Relaxed structures: Fm-3m Au(110) on I4/mcm W5Si3(110)

6 cells of Au(110) on 2 of W5Si3(110), with [1-1-2] along [001]; the film is strained by −2.2% and −4.7% in the plane and +5.8% along its normal. The learned potential PET-MAD placed the film on the substrate, for up to three pairs of terminations. DFT then relaxed up to 6 Å on each side of the interface, with the rest of the substrate held and the rest of the film rigid, and the same atoms of each slab alone.

The strained slab of Fm-3m Au(110) alone (Au48), relaxed in r2SCAN+rVV10:
48
Lattice="4.9253 0 0 0 13.57 0 0 0 24" pbc="T T F"
Au 2.031 1.127 6.68
Au 3.672 3.388 6.68
Au 0.389 5.65 6.68
Au 2.031 7.912 6.68
Au 3.672 10.173 6.68
Au 0.389 12.435 6.68
Au 4.493 1.127 8.086
Au 1.209 3.388 8.086
Au 2.851 5.65 8.086
Au 4.493 7.912 8.086
Au 1.209 10.173 8.086
Au 2.851 12.435 8.086
Au 2.03 1.127 9.697
Au 3.671 3.389 9.697
Au 0.388 5.651 9.697
Au 2.03 7.912 9.697
Au 3.671 10.174 9.697
Au 0.388 12.435 9.697
Au 4.492 1.128 11.214
Au 1.209 3.39 11.214
Au 2.851 5.651 11.214
Au 4.492 7.913 11.214
Au 1.209 10.175 11.214
Au 2.851 12.436 11.214
Au 2.03 1.129 12.782
Au 3.672 3.39 12.782
Au 0.388 5.652 12.782
Au 2.03 7.914 12.782
Au 3.672 10.175 12.782
Au 0.388 12.437 12.782
Au 4.495 1.129 14.313
Au 1.212 3.391 14.313
Au 2.853 5.653 14.313
Au 4.495 7.915 14.313
Au 1.212 10.176 14.313
Au 2.853 12.438 14.313
Au 2.032 1.126 15.928
Au 3.674 3.387 15.928
Au 0.39 5.649 15.928
Au 2.032 7.911 15.928
Au 3.674 10.172 15.928
Au 0.39 12.434 15.928
Au 4.496 1.125 17.351
Au 1.212 3.387 17.351
Au 2.854 5.648 17.351
Au 4.496 7.91 17.351
Au 1.212 10.172 17.351
Au 2.854 12.433 17.351

The interface (Au48Si24W40), relaxed in r2SCAN+rVV10:
112
Lattice="4.9253 0 0 0 13.57 0 0 0 40.32" pbc="T T F"
Si 1.232 0.001 7.332
Si 3.695 6.786 7.332
Si 2.467 3.392 8.278
Si 0.005 10.177 8.278
W 0.03 2.014 8.386
W 4.89 4.77 8.387
W 2.493 8.799 8.386
W 2.427 11.555 8.387
W 2.559 1.022 9.27
W 2.37 5.763 9.271
W 0.097 7.807 9.27
W 4.833 12.548 9.271
Si 0.02 1.097 10.681
W 1.239 3.382 10.693
W 3.691 3.404 10.697
Si 4.91 5.69 10.681
Si 2.482 7.882 10.681
W 1.228 10.189 10.697
W 3.702 10.167 10.693
Si 2.448 12.475 10.681
W 2.462 1.002 12.023
W 2.466 5.783 12.023
W 0 7.787 12.023
W 0.003 12.568 12.023
Si 2.463 3.393 12.943
Si 0 10.178 12.943
W 0 2.029 13.056
W 0 4.756 13.056
W 2.463 8.814 13.056
W 2.463 11.541 13.056
Si 1.231 0 14.06
Si 3.694 0 14.06
Si 1.231 6.785 14.06
Si 3.694 6.785 14.06
W 2.463 2.029 15.064
W 2.463 4.756 15.064
W 0 8.814 15.064
W 0 11.541 15.064
Si 0.011 3.398 15.164
Si 2.44 10.179 15.171
W 0.004 1.014 16.094
W 4.921 5.788 16.102
W 2.455 7.805 16.114
W 2.462 12.556 16.106
Si 2.469 1.096 17.428
W 1.211 3.392 17.445
W 3.69 3.408 17.415
Si 2.434 5.698 17.435
W 3.695 10.179 17.421
Si 0.004 12.486 17.443
Si 4.924 7.889 17.478
W 1.244 10.187 17.481
W 0.009 1.062 18.83
W 2.45 12.544 18.837
W 4.886 5.737 18.856
W 2.49 7.81 18.858
W 2.453 2.073 19.696
W 2.463 4.692 19.699
W 4.849 11.527 19.727
W 0.019 8.857 19.784
Si 2.572 10.139 19.844
Si 4.894 3.405 19.88
Si 3.666 0.193 20.864
Si 1.175 6.649 20.884
Au 1.189 0.055 21.254
Au 3.554 6.65 21.299
Au 1.353 10.634 21.879
Au 1.635 3.28 21.961
Au 3.736 12.054 22.484
Au 0.47 8.177 22.58
Au 2.917 1.185 23.322
Au 1.295 5.614 23.42
Au 4.282 3.574 23.486
Au 2.89 7.913 23.852
Au 1.247 12.537 23.925
Au 4.506 10.163 24.172
Au 1.937 3.404 25.025
Au 0.247 1.273 25.104
Au 3.665 5.609 25.269
Au 0.446 7.795 25.408
Au 3.641 12.569 25.388
Au 2.047 10.181 25.463
Au 2.731 1.257 26.761
Au 4.461 3.388 26.827
Au 1.229 5.564 26.836
Au 2.864 7.87 26.899
Au 1.175 12.528 26.872
Au 4.492 10.196 26.983
Au 0.372 1.144 28.424
Au 2.014 3.406 28.424
Au 3.655 5.667 28.424
Au 0.372 7.929 28.424
Au 2.014 10.191 28.424
Au 3.655 12.452 28.424
Au 2.837 1.145 29.954
Au 4.479 3.407 29.954
Au 1.195 5.668 29.954
Au 2.837 7.93 29.954
Au 4.479 10.191 29.954
Au 1.195 12.453 29.954
Au 0.374 1.141 31.57
Au 2.016 3.403 31.57
Au 3.658 5.664 31.57
Au 0.374 7.926 31.57
Au 2.016 10.188 31.57
Au 3.658 12.449 31.57
Au 2.838 1.14 32.993
Au 4.479 3.402 32.993
Au 1.196 5.664 32.993
Au 2.838 7.925 32.993
Au 4.479 10.187 32.993
Au 1.196 12.449 32.993

The interface (Au48Si24W40), relaxed in r2SCAN+rVV10:
112
Lattice="4.9253 0 0 0 13.57 0 0 0 38.4" pbc="T T F"
Si 2.461 3.393 6.633
Si 4.924 10.178 6.633
W 0.002 2.128 6.876
W 0.001 4.659 6.875
W 2.465 8.913 6.876
W 2.463 11.444 6.875
W 2.466 1.084 7.714
W 2.466 5.706 7.711
W 0.003 7.869 7.714
W 0.004 12.491 7.711
Si 4.925 1.072 9.094
W 1.244 3.392 9.079
W 3.686 3.394 9.077
Si 0.004 5.714 9.091
Si 2.462 7.857 9.094
W 1.223 10.179 9.077
W 3.707 10.177 9.079
Si 2.467 12.499 9.091
W 2.465 1.014 10.413
W 2.465 5.771 10.413
W 0.002 7.799 10.413
W 0.003 12.556 10.413
Si 2.462 3.392 11.358
Si 0 10.177 11.358
W 0.001 2.033 11.453
W 0 4.754 11.451
W 2.463 8.818 11.453
W 2.463 11.539 11.451
Si 1.231 0 12.457
Si 3.694 0 12.457
Si 1.231 6.785 12.457
Si 3.694 6.785 12.457
W 2.463 2.029 13.461
W 2.463 4.756 13.461
W 0 8.814 13.461
W 0 11.541 13.461
Si 0 3.393 13.573
Si 2.463 10.178 13.573
W 4.923 0.998 14.472
W 0.002 5.788 14.486
W 2.46 7.779 14.49
W 2.458 12.56 14.48
Si 2.451 1.104 15.816
W 3.688 3.39 15.839
Si 4.91 12.453 15.84
W 1.21 3.396 15.862
Si 2.475 5.679 15.863
Si 0.007 7.885 15.852
W 1.247 10.178 15.89
W 3.696 10.17 15.851
W 4.895 1.041 17.171
W 0.013 5.72 17.221
W 2.475 7.859 17.233
W 2.449 12.531 17.181
W 2.454 2.037 18.13
W 2.485 4.706 18.217
W 0.008 8.846 18.184
W 4.864 11.593 18.207
Si 4.875 3.37 18.275
Si 2.52 10.199 18.299
Si 1.226 0.057 19.218
Si 1.288 6.754 19.208
Si 3.733 6.79 19.181
Si 3.673 0.117 19.274
Au 1.317 3.244 20.408
Au 1.103 10.287 20.368
Au 3.4 11.904 20.919
Au 3.053 5.36 21
Au 0.089 7.718 21.066
Au 0.125 0.798 21.232
Au 4.041 3.131 22.375
Au 0.73 5.327 22.505
Au 2.463 7.694 22.532
Au 2.551 0.829 22.562
Au 4.158 9.873 22.566
Au 1.019 12.034 22.573
Au 1.655 3.102 24.001
Au 3.257 5.351 24.025
Au 0.058 0.857 24.087
Au 0.022 7.608 24.069
Au 1.724 9.854 24.136
Au 3.41 12.129 24.087
Au 2.511 0.853 25.618
Au 4.137 3.112 25.609
Au 0.844 5.351 25.608
Au 2.508 7.592 25.641
Au 0.891 12.153 25.628
Au 4.165 9.872 25.653
Au 0.043 0.837 27.172
Au 1.685 3.098 27.172
Au 3.326 5.36 27.172
Au 0.043 7.622 27.172
Au 1.685 9.883 27.172
Au 3.326 12.145 27.172
Au 2.508 0.838 28.703
Au 4.15 3.099 28.703
Au 0.866 5.361 28.703
Au 2.508 7.622 28.703
Au 4.15 9.884 28.703
Au 0.866 12.146 28.703
Au 0.045 0.833 30.319
Au 1.687 3.095 30.319
Au 3.329 5.357 30.319
Au 0.045 7.618 30.319
Au 1.687 9.88 30.319
Au 3.329 12.142 30.319
Au 2.509 0.833 31.741
Au 4.15 3.095 31.741
Au 0.867 5.356 31.741
Au 2.509 7.618 31.741
Au 4.15 9.88 31.741
Au 0.867 12.141 31.741
